Relaxed structures from a DFT study of interstitial H near the interface of amorphous HfO2 on amorphous InGaZnO4

They can include metastable forms and reference structures, such as a clean host or a free molecule. Learned potentials proposed many of the starting structures, and made any amorphous part.

A periodic cell (Ga20HHf40In20O160Zn20, net moment 1 μB), relaxed in r2SCAN:
261
Lattice="11 0 0 0 11 0 0 0 26.3517" pbc="T T T"
O 7.88 1.044 0.05
O 6.058 8.39 0.097
In 1.729 9.307 0.237
O 4.38 5.703 0.428
O 5.18 0.082 0.455
Ga 0.867 4.339 0.711
O 3.445 8.262 0.663
In 9.537 2.162 0.897
O 10.363 5.585 0.863
Zn 5.238 2.022 1
O 0.221 7.951 1.114
O 7.62 9.784 1.527
Zn 6.978 7.502 1.598
O 7.178 5.43 1.692
In 4.844 9.571 1.821
O 0.744 10.293 1.836
In 1.879 1.044 1.906
In 9.694 9.569 1.856
O 0.742 2.84 1.969
O 1.839 5.368 1.978
Zn 7.274 0.604 2.073
O 3.655 2.158 2.185
Ga 8.995 5.517 2.226
In 3.646 6.596 2.206
O 6.631 2.428 2.344
O 8.793 7.466 2.284
Ga 0.664 6.777 2.481
O 9.268 0.843 2.629
O 9.224 3.664 2.632
O 5.361 7.755 2.782
O 3.199 10.45 2.822
Zn 2.956 3.775 2.902
Zn 6.199 4.212 2.925
O 1.998 7.833 3.129
O 5.841 10.867 3.391
O 4.505 4.896 3.456
O 10.457 5.939 3.629
Ga 1.613 9.621 3.575
Zn 4.226 0.943 3.709
In 0.103 3.851 3.78
Zn 8.153 2.465 3.856
O 10.345 9.297 3.919
O 1.22 0.631 4.079
O 7.662 6.008 4.517
In 9.124 7.617 4.512
In 10.19 0.385 4.587
O 1.99 4.008 4.581
In 5.786 7.207 4.759
Ga 6.83 10.398 4.841
O 6.76 3.302 5.006
O 3.67 6.831 4.963
O 7.296 8.673 4.98
O 8.162 0.706 5.207
O 10.175 2.652 5.18
O 3.732 1.75 5.379
O 2.067 9.452 5.434
In 3.651 4.812 5.552
Ga 7.265 4.834 5.88
In 2.018 0.645 6.077
Zn 5.418 2.195 6.055
Ga 3 8.03 6.134
O 5.971 0.114 6.328
O 5.644 5.623 6.33
O 9.923 7.547 6.468
O 10.962 10.767 6.492
O 4.76 8.496 6.714
Zn 0.387 8.831 6.766
Ga 10.614 3.093 6.92
Ga 7.732 1.007 7.066
O 0.074 4.8 7.414
O 8.34 4.921 7.38
O 1.824 7.486 7.428
Ga 4.876 10.167 7.474
O 0.98 1.957 7.587
O 3.259 4.526 7.581
Ga 9.759 6.13 7.58
O 6.459 2.279 7.69
Zn 5.585 7.002 7.722
O 3.142 10.765 7.711
O 9.182 2.199 7.753
O 8.455 10.62 8.049
Zn 1.73 5.655 8.083
In 10.386 0.432 8.432
O 7.225 7.301 8.69
In 7.797 3.502 8.911
O 0.584 9.579 8.857
Zn 2.017 2.379 9.095
O 5.739 10.429 9.062
Ga 4.212 4.577 9.235
Ga 2.372 10.024 9.242
O 4.523 6.486 9.254
O 10.276 6.687 9.328
In 7.584 9.222 9.276
Zn 5.51 1.419 9.397
O 3.934 2.704 9.494
O 6.087 4.503 10.004
O 3.636 8.935 10
O 2.418 5.421 10.11
Ga 10.913 8.339 10.071
O 2.147 0.483 10.305
O 7.156 2.006 10.275
O 10.04 0.978 10.411
In 6.347 6.607 10.539
Ga 3.165 7.168 10.528
O 9.046 3.978 10.567
O 9.299 9.04 10.64
Ga 9.649 5.7 10.774
O 1.369 2.792 10.923
O 1.404 7.9 11.086
O 6.486 8.788 11.112
Ga 4.925 9.884 11.068
In 8.227 0.601 11.32
O 5.058 0.715 11.305
Zn 0.588 0.567 11.476
In 3.371 1.883 11.452
Ga 1.718 4.449 11.631
O 8.193 6.424 11.627
Zn 6.742 3.323 11.699
O 0.013 5.223 11.918
O 4.558 6.763 11.894
O 3.494 3.928 12.148
In 9.862 3.188 12.397
In 8.573 8.421 12.566
O 0.399 9.99 12.611
O 4.23 9.444 12.755
O 7.948 2.131 12.883
Ga 4.475 5.231 12.881
Ga 1.084 8.323 12.968
O 6.186 4.497 13.143
O 8.136 10.491 13.052
O 10.89 1.552 13.16
O 10.408 7.502 13.378
Zn 5.498 8.19 13.388
O 3.039 1.221 13.502
O 2.023 6.687 13.472
O 1.198 3.925 13.612
Zn 7.765 5.759 13.686
O 7.193 7.588 13.843
H 3.858 1.593 13.883
Zn 10.265 10.719 13.922
O 9.399 4.567 13.967
Hf 0.214 5.721 14.126
Zn 3.444 10.112 14.309
Hf 1.38 2.163 14.518
Hf 7.433 0.943 14.617
O 4.279 5.515 14.723
O 1.856 8.837 14.775
O 5.569 2.22 15.01
Hf 2.984 7.099 15.296
O 4.668 8.272 15.266
Hf 5.67 4.21 15.385
O 8.987 10.877 15.392
O 0.686 0.331 15.527
O 8.401 2.342 15.723
O 7.342 5.18 15.657
O 6.096 10.828 15.728
O 1.64 5.63 15.847
O 2.862 2.623 15.876
O 0.055 2.807 15.904
O 10.188 6.004 15.908
O 3.362 10.739 16.106
Hf 9.18 4.259 16.183
Hf 9.998 1.145 16.586
Hf 4.533 1.269 16.575
Hf 1.285 9.726 16.73
Hf 5.831 9.024 16.76
O 7.509 8.038 16.92
O 10.789 8.25 17.13
O 2.386 7.84 17.153
O 5.372 4.215 17.313
Hf 1.783 3.365 17.516
Hf 0.585 6.403 17.455
O 10.886 4.323 17.655
O 10.482 10.595 17.818
O 8.301 4.61 17.948
O 5.071 7.382 17.856
O 5.872 1.459 18.05
Hf 6.751 6.099 18.135
Hf 9.029 8.745 18.142
O 9.323 1.967 18.304
O 3.477 2.269 18.286
O 2.237 10.251 18.358
O 5.107 9.901 18.511
O 1.025 1.968 18.645
O 2.115 5.15 18.569
O 7.958 10.396 18.556
Hf 3.533 8.489 19.009
Hf 5.232 3.208 19.17
O 8.104 7.176 19.197
Hf 9.821 3.764 19.304
O 10.576 6.128 19.314
Hf 9.668 0.404 19.654
Hf 2.556 0.827 19.696
O 5.83 5.281 19.669
O 1.652 7.77 19.695
Hf 6.312 0.231 19.762
O 9.97 8.954 19.967
O 6.852 2.498 20.178
O 4.565 1.258 20.376
Hf 1.374 5.77 20.388
O 8.618 4.764 20.521
O 0.519 0.162 20.609
O 4.261 7.576 20.639
O 3.005 9.916 20.61
O 0.417 4.029 20.711
O 9.692 2.192 20.766
O 4.163 3.821 20.789
O 8.105 0.159 20.926
Hf 9.248 6.664 20.917
Hf 0.78 9.118 21.049
O 2.269 1.994 21.38
O 5.985 9.903 21.439
Hf 4.665 5.711 21.589
Hf 7.544 3.534 21.755
O 0.148 7.013 21.752
Hf 0.38 2.236 21.88
O 7.911 7.813 21.858
O 2.543 5.927 21.991
Hf 4.126 2.325 22.326
O 6.507 5.197 22.267
Hf 4.179 9.214 22.257
Hf 7.904 9.763 22.399
O 2.077 8.68 22.597
O 10.078 9.543 22.561
O 4.028 0.212 22.834
O 8.945 5.605 22.846
O 6.157 2.418 22.876
O 5.084 7.371 23.08
O 4.146 4.282 23.208
O 8.713 2.878 23.274
O 0.606 0.807 23.444
O 0.407 3.396 23.515
Hf 1.525 6.959 23.465
Hf 7.243 6.709 23.559
O 8.514 0.096 24.007
O 7.249 8.748 24.109
O 3.26 2.11 24.289
Hf 9.681 4.415 24.362
Hf 10.397 10.409 24.377
O 3.961 9.254 24.5
O 6.118 0.297 24.557
Hf 7.301 1.987 24.59
O 0.086 6.015 24.595
O 2.948 6.332 24.7
Hf 4.119 0.23 24.868
O 5.889 5.823 24.878
O 0.61 8.617 24.88
Hf 1.198 2.052 25
Hf 3.996 4.339 25.177
O 8.486 6.337 25.243
Hf 4.582 7.408 25.319
O 8.226 3.603 25.621
O 5.563 3.052 25.721
Hf 7.264 10.016 25.787
O 10.787 0.796 25.91
O 10.739 3.33 25.914
Hf 10.147 7.266 25.871
O 9.296 9.242 25.902
O 2.252 3.684 26
O 2.374 0.378 26.1
Zn 6.835 4.82 26.256

A periodic cell (Ga20HHf40In20O160Zn20, charge -1), relaxed in r2SCAN:
261
Lattice="11 0 0 0 11 0 0 0 26.3517" pbc="T T T"
O 7.836 1.048 0.049
O 6.025 8.393 0.104
In 1.706 9.312 0.232
O 5.147 0.086 0.446
O 4.348 5.711 0.429
Ga 0.841 4.345 0.719
O 3.418 8.267 0.666
In 9.492 2.183 0.894
O 10.333 5.587 0.872
Zn 5.215 2.025 1.005
O 0.212 7.95 1.11
O 7.588 9.789 1.531
Zn 6.963 7.531 1.618
O 7.158 5.451 1.711
In 4.819 9.578 1.821
O 0.725 10.297 1.829
In 1.851 1.051 1.908
In 9.672 9.591 1.859
O 0.72 2.851 1.975
O 1.819 5.374 1.979
Zn 7.256 0.612 2.079
O 3.632 2.161 2.185
Ga 8.974 5.53 2.25
In 3.631 6.599 2.222
O 6.62 2.441 2.33
O 8.787 7.485 2.279
Ga 0.65 6.785 2.483
O 9.257 0.839 2.613
O 9.204 3.673 2.65
O 5.342 7.768 2.794
O 3.178 10.454 2.821
Zn 2.937 3.777 2.911
Zn 6.188 4.217 2.939
O 1.982 7.84 3.135
O 4.486 4.896 3.449
O 5.819 10.881 3.388
O 10.442 5.95 3.634
Ga 1.591 9.626 3.582
Zn 4.198 0.946 3.716
In 0.091 3.861 3.795
Zn 8.134 2.474 3.862
O 10.34 9.313 3.919
O 1.213 0.631 4.079
O 7.662 6.028 4.513
In 9.123 7.635 4.521
In 10.184 0.399 4.598
O 1.981 4.016 4.591
In 5.776 7.231 4.777
Ga 6.824 10.419 4.832
O 6.74 3.329 4.996
O 3.656 6.822 4.962
O 7.295 8.696 4.967
O 8.15 0.738 5.189
O 10.188 2.645 5.195
O 3.722 1.752 5.389
O 2.053 9.448 5.441
In 3.661 4.802 5.563
Ga 7.269 4.853 5.88
In 2.005 0.654 6.091
Zn 5.408 2.212 6.065
Ga 2.986 8.021 6.134
O 5.97 0.126 6.322
O 5.651 5.649 6.333
O 9.93 7.559 6.471
O 10.962 10.788 6.508
O 4.759 8.485 6.705
Zn 0.386 8.847 6.781
Ga 10.638 3.087 6.938
Ga 7.753 1.025 7.062
O 0.098 4.805 7.381
O 8.354 4.926 7.371
Ga 4.874 10.166 7.44
O 1.834 7.483 7.45
O 0.999 1.959 7.624
O 3.298 4.526 7.603
Ga 9.78 6.126 7.569
O 6.471 2.285 7.687
Zn 5.579 7 7.749
O 3.143 10.747 7.706
O 9.193 2.207 7.768
O 8.475 10.616 8.01
Zn 1.75 5.637 8.082
In 10.387 0.448 8.476
O 7.235 7.309 8.69
In 7.804 3.521 8.92
O 0.587 9.57 8.861
O 5.737 10.42 9.042
Zn 2.042 2.296 9.164
Ga 2.367 10.021 9.238
Ga 4.213 4.552 9.28
O 4.532 6.492 9.304
O 10.315 6.664 9.317
In 7.671 9.215 9.286
Zn 5.525 1.452 9.39
O 3.948 2.67 9.552
O 6.089 4.511 10.019
O 2.431 5.392 10.119
Ga 10.949 8.307 10.069
O 3.61 8.934 10.055
O 2.184 0.469 10.31
O 7.155 2.035 10.289
O 10.048 0.972 10.472
O 9.107 3.971 10.531
In 6.378 6.597 10.547
Ga 3.163 7.141 10.547
O 9.346 8.989 10.667
Ga 9.692 5.688 10.775
Ga 5.026 9.871 10.838
O 1.372 2.737 10.972
O 1.422 7.869 11.11
O 6.496 8.748 11.107
In 8.184 0.55 11.319
O 5.134 0.656 11.334
Zn 0.635 0.598 11.532
In 3.423 1.813 11.567
Ga 1.745 4.397 11.634
O 8.228 6.406 11.624
Zn 6.711 3.296 11.732
O 0.05 5.208 11.922
O 4.537 6.836 11.973
O 3.569 3.919 12.083
In 9.851 3.134 12.355
In 8.629 8.418 12.601
O 0.43 9.978 12.632
O 7.951 2.115 12.885
Ga 4.467 5.24 12.887
O 4.461 9.694 12.871
Ga 1.057 8.297 12.986
H 4.949 10.532 12.957
O 6.185 4.519 13.142
O 8.225 10.484 13.124
O 10.882 1.574 13.233
O 2.802 1 13.399
O 10.423 7.46 13.401
Zn 5.522 8.129 13.411
O 2.029 6.708 13.52
O 1.331 3.944 13.577
Zn 7.805 5.736 13.637
O 7.24 7.567 13.836
O 9.433 4.536 13.949
Zn 10.316 10.743 13.938
Hf 0.243 5.658 14.116
Zn 3.112 10.293 14.311
Hf 1.522 2.151 14.433
Hf 7.588 0.961 14.676
O 4.235 5.475 14.722
O 1.847 8.849 14.815
O 5.78 2.255 15.078
O 4.672 8.168 15.211
Hf 2.972 7.071 15.335
Hf 5.676 4.225 15.38
O 9.166 10.939 15.469
O 0.851 0.324 15.619
O 7.345 5.198 15.616
O 6.275 10.825 15.724
O 8.583 2.371 15.761
O 2.995 2.628 15.833
O 0.251 2.842 15.898
O 1.648 5.555 15.886
O 10.206 6.011 15.877
O 3.702 10.612 16.145
Hf 9.148 4.307 16.182
Hf 4.598 1.314 16.519
Hf 10.189 1.234 16.661
Hf 5.672 9.117 16.709
Hf 1.155 9.652 16.791
O 7.363 8.113 16.961
O 2.282 7.81 17.164
O 10.679 8.214 17.164
O 5.394 4.288 17.324
Hf 1.787 3.383 17.421
Hf 0.535 6.373 17.459
O 10.828 4.308 17.653
O 4.936 7.399 17.838
O 8.25 4.668 17.942
O 10.447 10.578 17.873
O 5.844 1.475 18.06
Hf 6.646 6.154 18.129
Hf 8.925 8.768 18.151
O 9.313 1.986 18.338
O 3.456 2.322 18.279
O 2.223 10.232 18.319
O 1.011 1.885 18.446
O 2.058 5.152 18.572
O 5.087 9.886 18.578
O 7.921 10.438 18.625
Hf 3.481 8.49 19.018
Hf 5.191 3.242 19.164
O 8.033 7.194 19.196
Hf 9.748 3.815 19.31
O 10.525 6.105 19.322
Hf 2.512 0.841 19.639
Hf 9.574 0.439 19.671
O 5.752 5.342 19.683
O 1.597 7.776 19.709
Hf 6.246 0.23 19.782
O 9.901 8.88 19.994
O 6.806 2.54 20.177
O 4.514 1.273 20.368
Hf 1.327 5.765 20.388
O 8.556 4.81 20.537
O 0.444 0.183 20.583
O 2.934 9.944 20.607
O 0.387 4.006 20.681
O 4.204 7.605 20.663
O 9.614 2.234 20.8
O 4.124 3.835 20.791
Hf 9.202 6.717 20.906
O 8.037 0.196 20.979
Hf 0.719 9.132 21.049
O 2.215 1.996 21.33
O 5.931 9.909 21.465
Hf 4.622 5.726 21.597
Hf 7.509 3.542 21.763
O 0.104 7.007 21.762
Hf 0.332 2.235 21.872
O 7.849 7.827 21.87
O 2.497 5.931 21.991
Hf 4.075 2.331 22.309
O 6.461 5.202 22.277
Hf 4.118 9.224 22.256
Hf 7.846 9.777 22.422
O 2.02 8.689 22.595
O 10.034 9.552 22.561
O 3.975 0.223 22.829
O 6.104 2.424 22.869
O 8.904 5.62 22.864
O 5.04 7.382 23.091
O 4.099 4.29 23.209
O 8.648 2.893 23.311
O 0.569 0.81 23.437
O 0.353 3.399 23.506
Hf 1.478 6.965 23.464
Hf 7.205 6.712 23.562
O 8.476 0.089 24.025
O 7.212 8.744 24.129
O 3.208 2.115 24.273
Hf 9.635 4.426 24.377
Hf 10.36 10.414 24.381
O 6.08 0.296 24.544
O 3.911 9.265 24.503
Hf 7.232 2.009 24.609
O 0.045 6.022 24.605
O 2.909 6.343 24.701
Hf 4.079 0.243 24.861
O 5.85 5.823 24.88
O 0.57 8.622 24.882
Hf 1.157 2.061 24.994
Hf 3.966 4.349 25.177
O 8.444 6.332 25.264
Hf 4.544 7.417 25.323
O 5.522 3.038 25.705
O 8.191 3.608 25.661
Hf 7.228 10.025 25.793
O 10.747 0.807 25.903
O 10.71 3.341 25.916
Hf 10.112 7.272 25.889
O 9.264 9.246 25.914
O 2.22 3.69 25.995
O 2.338 0.391 26.094
Zn 6.83 4.873 26.265

A periodic cell (Ga20HHf40In20O160Zn20, charge +1), relaxed in r2SCAN:
261
Lattice="11 0 0 0 11 0 0 0 26.3517" pbc="T T T"
O 7.877 1.042 0.059
O 6.057 8.397 0.105
In 1.73 9.314 0.233
O 4.389 5.703 0.434
O 5.186 0.086 0.463
Ga 0.882 4.339 0.716
O 3.444 8.265 0.665
In 9.536 2.166 0.883
O 10.388 5.597 0.884
Zn 5.237 2.024 0.992
O 0.217 7.963 1.121
O 7.632 9.776 1.534
Zn 6.982 7.501 1.592
O 7.187 5.43 1.682
In 4.848 9.566 1.818
O 0.751 10.296 1.848
In 1.891 1.044 1.902
In 9.702 9.562 1.853
O 0.761 2.844 1.983
O 1.849 5.364 1.993
Zn 7.269 0.598 2.063
O 3.664 2.159 2.197
Ga 9.002 5.512 2.225
In 3.642 6.601 2.193
O 8.79 7.455 2.303
O 6.619 2.426 2.359
Ga 0.659 6.772 2.476
O 9.258 0.865 2.638
O 9.229 3.666 2.636
O 5.36 7.746 2.784
O 3.209 10.447 2.832
Zn 2.957 3.778 2.903
Zn 6.182 4.218 2.873
O 1.996 7.825 3.135
O 5.851 10.86 3.397
O 4.514 4.892 3.475
O 10.463 5.934 3.642
Ga 1.626 9.615 3.572
Zn 4.24 0.943 3.707
Zn 8.141 2.458 3.833
In 0.108 3.85 3.781
O 10.331 9.294 3.922
O 1.231 0.618 4.089
O 7.66 5.985 4.534
In 9.118 7.607 4.507
In 10.192 0.385 4.571
O 1.996 3.994 4.595
In 5.787 7.17 4.748
Ga 6.837 10.373 4.841
O 6.787 3.256 5.047
O 3.676 6.818 4.98
O 7.283 8.644 4.997
O 8.17 0.673 5.219
O 10.199 2.639 5.184
O 3.743 1.737 5.391
O 2.063 9.429 5.444
In 3.647 4.801 5.561
Ga 7.264 4.806 5.889
In 2.027 0.625 6.076
Zn 5.433 2.166 6.056
Ga 3.005 8.016 6.148
O 5.977 0.089 6.335
O 5.637 5.587 6.338
O 9.924 7.524 6.463
O 10.962 10.746 6.473
O 4.757 8.478 6.739
Zn 0.393 8.806 6.735
Ga 10.63 3.062 6.924
Ga 7.726 0.984 7.063
O 0.078 4.769 7.427
O 8.337 4.906 7.395
O 1.824 7.448 7.431
Ga 4.883 10.15 7.485
O 0.99 1.927 7.598
O 3.262 4.485 7.595
Ga 9.768 6.102 7.565
O 6.454 2.249 7.71
O 9.18 2.175 7.741
Zn 5.568 6.969 7.722
O 3.149 10.745 7.709
Zn 1.739 5.621 8.087
O 8.441 10.594 8.052
In 10.385 0.391 8.391
O 7.2 7.281 8.699
O 0.593 9.557 8.827
In 7.803 3.468 8.912
Zn 2.055 2.312 9.109
O 5.741 10.419 9.077
Ga 2.373 10.006 9.244
Ga 4.206 4.549 9.253
O 4.506 6.457 9.256
O 10.264 6.676 9.312
In 7.582 9.197 9.267
Zn 5.492 1.403 9.42
O 3.941 2.688 9.559
O 6.088 4.485 10.001
Ga 10.914 8.323 10.039
O 3.639 8.916 10.002
O 2.419 5.385 10.148
O 2.154 0.488 10.265
O 10.004 0.95 10.339
O 7.143 1.987 10.284
In 6.33 6.589 10.545
Ga 3.152 7.147 10.534
O 9.024 3.973 10.578
O 9.315 9.042 10.619
Ga 9.63 5.699 10.759
O 1.356 2.757 10.931
O 1.396 7.916 11.069
O 6.506 8.789 11.108
Ga 4.926 9.857 11.078
O 5.059 0.686 11.339
In 8.255 0.658 11.347
Zn 0.556 0.755 11.411
In 3.372 1.826 11.541
O 8.182 6.434 11.611
Zn 6.714 3.34 11.695
Ga 1.685 4.412 11.657
O 10.99 5.25 11.91
O 4.547 6.728 11.884
O 3.456 3.854 12.236
In 9.801 3.269 12.471
In 8.558 8.427 12.537
O 0.631 10.15 12.653
O 4.223 9.404 12.756
O 7.903 2.163 12.89
Ga 4.443 5.205 12.893
H 1.9 0.111 13.047
Ga 1.129 8.385 12.959
O 8.221 10.505 13.02
O 6.176 4.527 13.133
O 10.789 1.607 13.155
O 2.551 0.846 13.319
O 10.432 7.603 13.346
Zn 5.489 8.163 13.41
O 2.025 6.721 13.458
O 1.147 3.958 13.602
Zn 7.733 5.789 13.715
O 7.199 7.617 13.842
Zn 10.277 10.755 13.888
O 9.373 4.65 13.985
Hf 0.214 5.789 14.122
Zn 3.568 10.114 14.364
Hf 1.383 2.183 14.509
Hf 7.437 0.995 14.642
O 4.277 5.548 14.719
O 1.878 8.855 14.786
O 5.664 2.272 15.056
Hf 2.989 7.128 15.303
O 4.68 8.305 15.28
Hf 5.673 4.248 15.405
O 8.991 10.907 15.381
O 0.681 0.354 15.527
O 8.431 2.381 15.723
O 7.338 5.222 15.684
O 6.094 10.841 15.703
O 2.88 2.642 15.808
O 1.636 5.661 15.829
O 0.07 2.822 15.899
O 10.195 6.047 15.905
O 3.373 10.774 16.119
Hf 9.193 4.296 16.2
Hf 4.551 1.309 16.542
Hf 10.007 1.162 16.585
Hf 1.291 9.748 16.724
Hf 5.855 9.05 16.782
O 7.527 8.059 16.919
O 10.806 8.271 17.135
O 2.398 7.852 17.158
O 5.359 4.241 17.323
Hf 1.788 3.38 17.489
Hf 0.599 6.426 17.462
O 10.889 4.344 17.64
O 10.483 10.611 17.821
O 5.087 7.398 17.852
O 5.869 1.467 18.041
O 8.31 4.628 17.956
Hf 6.758 6.116 18.145
Hf 9.042 8.761 18.145
O 3.478 2.288 18.25
O 9.332 1.988 18.305
O 2.241 10.261 18.357
O 5.121 9.905 18.53
O 1.033 1.992 18.629
O 2.118 5.155 18.556
O 7.959 10.41 18.554
Hf 3.541 8.5 19.011
Hf 5.227 3.216 19.166
O 8.114 7.19 19.198
Hf 9.838 3.784 19.308
O 10.586 6.128 19.315
Hf 9.667 0.425 19.652
Hf 2.559 0.842 19.681
O 5.839 5.288 19.677
O 1.659 7.773 19.689
Hf 6.315 0.244 19.761
O 9.979 8.95 19.972
O 6.848 2.499 20.172
O 4.558 1.272 20.361
Hf 1.389 5.774 20.388
O 8.632 4.776 20.531
O 0.518 0.177 20.603
O 4.268 7.586 20.639
O 3.003 9.926 20.609
O 0.432 4.034 20.714
O 9.693 2.209 20.768
O 4.161 3.83 20.787
O 8.111 0.168 20.927
Hf 9.259 6.682 20.919
Hf 0.791 9.128 21.044
O 2.272 1.997 21.375
O 5.988 9.918 21.443
Hf 4.676 5.718 21.589
Hf 7.546 3.534 21.745
O 0.163 7.018 21.751
Hf 0.385 2.238 21.879
O 7.91 7.822 21.858
O 2.555 5.934 21.992
Hf 4.127 2.332 22.322
O 6.518 5.2 22.272
Hf 4.183 9.222 22.253
Hf 7.904 9.771 22.398
O 2.082 8.687 22.597
O 10.081 9.55 22.563
O 4.031 0.22 22.834
O 6.162 2.416 22.874
O 8.96 5.63 22.857
O 5.09 7.379 23.082
O 4.155 4.285 23.207
O 8.713 2.89 23.27
O 0.613 0.811 23.447
O 0.411 3.398 23.518
Hf 1.534 6.964 23.461
Hf 7.253 6.714 23.558
O 8.518 0.106 24.012
O 7.259 8.751 24.115
O 3.264 2.115 24.291
Hf 9.693 4.416 24.354
Hf 10.402 10.415 24.373
O 3.964 9.259 24.502
O 6.122 0.296 24.561
Hf 7.306 1.986 24.583
O 0.097 6.017 24.599
O 2.955 6.334 24.704
Hf 4.125 0.235 24.865
O 5.895 5.83 24.878
O 0.615 8.622 24.882
Hf 1.205 2.059 25.001
Hf 4.006 4.342 25.175
O 8.492 6.333 25.26
Hf 4.586 7.413 25.311
O 8.247 3.591 25.629
O 5.574 3.055 25.721
Hf 7.272 10.016 25.788
O 10.793 0.804 25.916
O 10.753 3.341 25.921
Hf 10.156 7.268 25.869
O 9.303 9.246 25.905
O 2.268 3.682 26.01
O 2.381 0.382 26.108
Zn 6.861 4.828 26.235
